Relaxed structures from a DFT study of HCl adsorbed on a free monolayer of WSe2

They can include metastable forms and reference structures, such as a clean host or a free molecule. Learned potentials proposed many of the starting structures, and made any amorphous part.

A slab (ClHSe32W16), relaxed in r2SCAN+rVV10 with the first atom held:
50
Lattice="13.1999 0 0 -6.5999 11.4314 0 0 0 20" pbc="T T F"
Se 1.65 0.953 5
Se 4.949 0.952 4.999
Se 8.249 0.953 4.998
Se 11.549 0.953 4.999
Se -0.001 3.811 4.999
Se 3.299 3.811 4.998
Se 6.599 3.811 5
Se 9.9 3.81 4.999
Se -1.651 6.67 4.999
Se 1.649 6.669 4.999
Se 4.949 6.67 4.998
Se 8.249 6.669 5
Se -3.301 9.526 5
Se -0.001 9.527 4.999
Se 3.3 9.527 4.999
Se 6.6 9.527 5
W -0.001 1.906 6.664
W 3.3 1.906 6.664
W 6.6 1.903 6.663
W 9.899 1.904 6.664
W -1.65 4.765 6.663
W 1.649 4.763 6.663
W 4.947 4.765 6.662
W 8.25 4.764 6.663
W -3.3 7.621 6.665
W -0.001 7.622 6.664
W 3.299 7.622 6.663
W 6.598 7.621 6.665
W -4.95 10.479 6.665
W -1.65 10.479 6.664
W 1.649 10.479 6.662
W 4.949 10.479 6.664
Se 1.649 0.954 8.328
Se 4.95 0.953 8.329
Se 8.249 0.951 8.329
Se 11.549 0.953 8.329
Se -0.001 3.811 8.328
Se 3.299 3.811 8.328
Se 6.597 3.811 8.324
Se 9.901 3.81 8.326
Se -1.65 6.669 8.329
Se 1.649 6.668 8.328
Se 4.948 6.669 8.329
Se 8.249 6.668 8.329
Se -3.3 9.527 8.329
Se 0 9.527 8.328
Se 3.299 9.527 8.328
Se 6.599 9.527 8.329
H 8.177 3.495 10.716
Cl 8.174 2.864 11.833

A slab (ClHSe32W16), relaxed in r2SCAN+rVV10 with the first atom held:
50
Lattice="13.1999 0 0 -6.5999 11.4314 0 0 0 20" pbc="T T F"
Se 1.65 0.953 5
Se 4.949 0.954 5.002
Se 8.249 0.954 5.002
Se 11.548 0.953 5
Se -0.001 3.812 5.005
Se 3.3 3.812 5
Se 6.599 3.812 5.001
Se 9.898 3.812 5
Se -1.651 6.671 4.998
Se 1.649 6.671 4.998
Se 4.949 6.669 5
Se 8.249 6.669 5
Se -3.301 9.528 5
Se -0.001 9.528 5.001
Se 3.299 9.528 5
Se 6.599 9.527 5
W -0.001 1.9 6.665
W 3.299 1.907 6.666
W 6.599 1.907 6.666
W 9.9 1.907 6.666
W -1.656 4.769 6.664
W 1.654 4.769 6.665
W 4.949 4.764 6.666
W 8.249 4.764 6.665
W -3.301 7.622 6.664
W -0.001 7.622 6.665
W 3.299 7.622 6.664
W 6.599 7.622 6.665
W -4.95 10.48 6.665
W -1.651 10.48 6.665
W 1.649 10.48 6.665
W 4.949 10.48 6.665
Se 1.65 0.952 8.331
Se 4.949 0.954 8.33
Se 8.249 0.954 8.33
Se 11.548 0.952 8.331
Se -0.001 3.81 8.318
Se 3.3 3.812 8.331
Se 6.599 3.812 8.331
Se 9.898 3.812 8.331
Se -1.653 6.673 8.33
Se 1.651 6.673 8.331
Se 4.949 6.67 8.329
Se 8.249 6.67 8.329
Se -3.301 9.527 8.329
Se -0.001 9.527 8.33
Se 3.299 9.527 8.329
Se 6.599 9.527 8.329
H -0.022 4.712 10.7
Cl -0.03 5.48 11.735

A slab (ClHSe32W16), relaxed in r2SCAN+rVV10 with the first atom held:
50
Lattice="13.1999 0 0 -6.5999 11.4314 0 0 0 20" pbc="T T F"
Se 1.65 0.953 5
Se 4.951 0.954 5
Se 8.249 0.954 5
Se 11.55 0.953 5
Se 0 3.811 5
Se 3.299 3.81 4.999
Se 6.6 3.81 5
Se 9.9 3.811 4.999
Se -1.65 6.668 5
Se 1.65 6.668 5
Se 4.95 6.669 4.999
Se 8.25 6.669 4.999
Se -3.3 9.527 5
Se 0 9.527 5
Se 3.3 9.527 4.999
Se 6.6 9.527 5
W 0 1.906 6.665
W 3.301 1.905 6.664
W 6.6 1.905 6.667
W 9.899 1.906 6.664
W -1.65 4.763 6.665
W 1.65 4.763 6.665
W 4.949 4.764 6.663
W 8.251 4.764 6.663
W -3.3 7.622 6.664
W 0 7.621 6.664
W 3.3 7.622 6.664
W 6.6 7.621 6.664
W -4.95 10.479 6.664
W -1.65 10.48 6.664
W 1.65 10.48 6.663
W 4.95 10.479 6.664
Se 1.651 0.953 8.329
Se 4.949 0.952 8.33
Se 8.251 0.952 8.329
Se 11.55 0.953 8.329
Se 0 3.811 8.329
Se 3.301 3.811 8.329
Se 6.6 3.814 8.326
Se 9.899 3.811 8.329
Se -1.65 6.669 8.329
Se 1.65 6.669 8.328
Se 4.95 6.669 8.328
Se 8.25 6.669 8.329
Se -3.3 9.527 8.329
Se 0 9.527 8.328
Se 3.3 9.527 8.328
Se 6.6 9.526 8.328
Cl 6.648 2.301 11.617
H 6.687 1.323 12.443
